Relaxed surfaces of MgLi3Hf12N16 (Immm)

Miller indices refer to the conventional cell with roughly a = 6.3 Å, b = 12.6 Å, c = 9.0 Å. A slab's termination, or an adsorbate's site, needn't be the most stable one. Unless it was free, the lattice is the bulk crystal's, which may come from another functional.

A (001) slab (36 Hf, 9 Li, 3 Mg and 48 N atoms), relaxed in r2SCAN with the first 32 atoms held:
96
Lattice="6.3112 0 0 0 12.6206 0 0 0 26.2719" pbc="T T F"
N 0 0 12.012
Hf 1.582 1.585 12.01
Hf 4.729 1.585 12.01
N 3.156 3.157 11.992
N 0 6.31 11.987
N 3.156 9.464 11.992
Hf 1.582 11.036 12.01
Hf 4.729 11.036 12.01
N 3.156 0 12.096
N 0 3.154 12.091
Hf 1.574 4.725 12.072
Hf 4.737 4.725 12.072
N 3.156 6.31 12.07
Hf 1.574 7.895 12.072
Hf 4.737 7.895 12.072
N 0 9.467 12.091
Mg 0 0 14.285
Hf 3.156 0 14.285
N 1.554 1.547 14.285
N 4.757 1.547 14.285
Li 3.156 3.142 14.285
Hf 0 3.167 14.285
N 1.577 4.726 14.285
N 4.734 4.726 14.285
Li 0 6.31 14.285
Hf 3.156 6.31 14.285
N 1.577 7.895 14.285
N 4.734 7.895 14.285
Hf 0 9.454 14.285
Li 3.156 9.478 14.285
N 1.554 11.074 14.285
N 4.757 11.074 14.285
N 3.156 0 7.444
N 0 3.157 7.441
N 0 9.464 7.441
N 0 0 7.528
N 3.156 3.157 7.522
N 0 6.31 7.524
N 3.156 6.31 7.494
N 3.156 9.464 7.522
Hf 1.578 1.57 7.7
Hf 4.733 1.57 7.7
Hf 1.569 4.716 7.683
Hf 4.742 4.716 7.683
Hf 1.569 7.904 7.683
Hf 4.742 7.904 7.683
Hf 1.578 11.051 7.7
Hf 4.733 11.051 7.7
Hf 0 0 9.81
Li 3.156 0 9.825
N 1.577 1.583 9.782
N 4.734 1.583 9.782
Li 0 3.148 9.835
Hf 3.156 3.124 9.805
N 1.599 4.758 9.772
N 4.712 4.758 9.772
Hf 0 6.31 9.813
Mg 3.156 6.31 9.827
N 1.599 7.862 9.772
N 4.712 7.862 9.772
Li 0 9.473 9.835
Hf 3.156 9.496 9.805
N 1.577 11.038 9.782
N 4.734 11.038 9.782
N 3.156 0 16.433
N 0 3.156 16.442
N 0 9.465 16.442
Hf 1.574 4.726 16.539
Hf 4.737 4.726 16.539
N 3.156 6.31 16.455
Hf 1.574 7.895 16.539
Hf 4.737 7.895 16.539
Hf 1.583 1.586 16.594
Hf 4.728 1.586 16.594
Hf 1.583 11.035 16.594
Hf 4.728 11.035 16.594
N 0 0 16.693
N 3.156 3.153 16.718
N 0 6.31 16.705
N 3.156 9.468 16.718
Li 3.156 0 18.732
N 1.575 1.582 18.69
N 4.736 1.582 18.69
Li 0 3.157 18.742
N 1.613 4.772 18.704
N 4.698 4.772 18.704
N 1.613 7.849 18.704
N 4.698 7.849 18.704
Li 0 9.464 18.742
N 1.575 11.039 18.69
N 4.736 11.039 18.69
Hf 0 0 18.802
Hf 3.156 3.123 18.807
Hf 0 6.31 18.788
Mg 3.156 6.31 18.761
Hf 3.156 9.498 18.807

A (130) slab (36 Hf, 9 Li, 3 Mg and 48 N atoms), relaxed in r2SCAN with the first 40 atoms held:
96
Lattice="8.974 0 0 -4.487 11.3771 0 0 0 25.0735" pbc="T T F"
Li 0 0.883 10.56
N 2.293 0.875 10.573
Hf 4.487 0.882 10.562
N 6.681 0.875 10.573
Hf -2.274 10.066 11
N 0 10.068 11.048
Hf 2.274 10.066 11
N 4.487 10.069 11.003
N -2.189 7.877 11.446
Hf 0 7.877 11.446
N 2.189 7.877 11.446
Li 4.487 7.877 11.446
N 0 5.687 11.845
Hf 2.274 5.688 11.892
N 4.487 5.686 11.89
Hf 6.7 5.688 11.892
Hf 0 3.495 12.331
N 2.194 3.502 12.32
Li 4.487 3.494 12.332
N 6.78 3.502 12.32
N 0 1.318 12.753
Hf 2.213 1.321 12.755
N 4.487 1.277 12.771
Hf 6.761 1.321 12.755
N -2.273 10.503 13.197
Mg 0 10.503 13.197
N 2.273 10.503 13.197
Hf 4.487 10.503 13.197
Hf -2.274 8.308 13.638
Hf 2.274 8.308 13.638
N 4.487 8.311 13.64
N 0 8.352 13.622
N -2.293 6.126 14.073
Li 0 6.134 14.061
N 2.293 6.126 14.073
Hf 4.487 6.134 14.062
N 0 3.943 14.503
Hf 2.213 3.94 14.501
N 4.487 3.942 14.548
Hf 6.761 3.94 14.501
N 0 4.518 7.383
N 4.487 4.683 7.511
Hf 2.309 4.532 7.555
Hf 6.664 4.532 7.555
N 2.186 2.577 8.017
Li 4.487 2.563 8.038
N 6.788 2.577 8.017
Hf 0 2.535 8.146
N 0 0.369 8.25
N 4.487 0.422 8.433
Hf 2.344 0.407 8.494
Hf 6.63 0.407 8.493
N -2.319 9.633 8.827
N 2.319 9.633 8.827
Li 0 9.631 8.893
Hf 4.487 9.672 8.946
N 4.486 7.498 9.199
N -0.001 7.471 9.328
Hf -2.205 7.56 9.338
Hf 2.206 7.56 9.338
N 2.26 5.244 9.526
N 6.713 5.244 9.526
Mg 0 5.323 9.513
Hf 4.487 5.333 9.664
N 0 3.068 10.132
Hf 2.334 3.048 10.216
Hf 6.64 3.048 10.216
N 4.487 3.076 10.18
Hf 4.487 1.794 14.844
Li -0.001 1.747 14.87
N 2.289 1.772 15.033
N 6.686 1.773 15.033
N 0 10.87 15.45
Hf -2.221 10.849 15.522
Hf 2.221 10.849 15.523
N 4.487 10.944 15.494
Hf 0 8.631 15.675
Li 4.486 8.64 15.754
N -2.152 8.7 15.811
N 2.153 8.7 15.811
Hf -2.309 6.557 16.146
Hf 2.308 6.558 16.146
N 4.487 6.509 16.269
N 0.001 6.573 16.358
Hf 0 4.394 16.547
N 2.178 4.411 16.698
Mg 4.487 4.412 16.675
N 6.796 4.412 16.697
Hf 2.353 2.227 17.059
Hf 6.621 2.227 17.059
N 4.487 2.301 17.115
N 0 2.312 17.25
Hf 0 0.289 17.434
N 2.092 0.205 17.507
N 6.882 0.205 17.507
Li 4.488 0.261 17.495
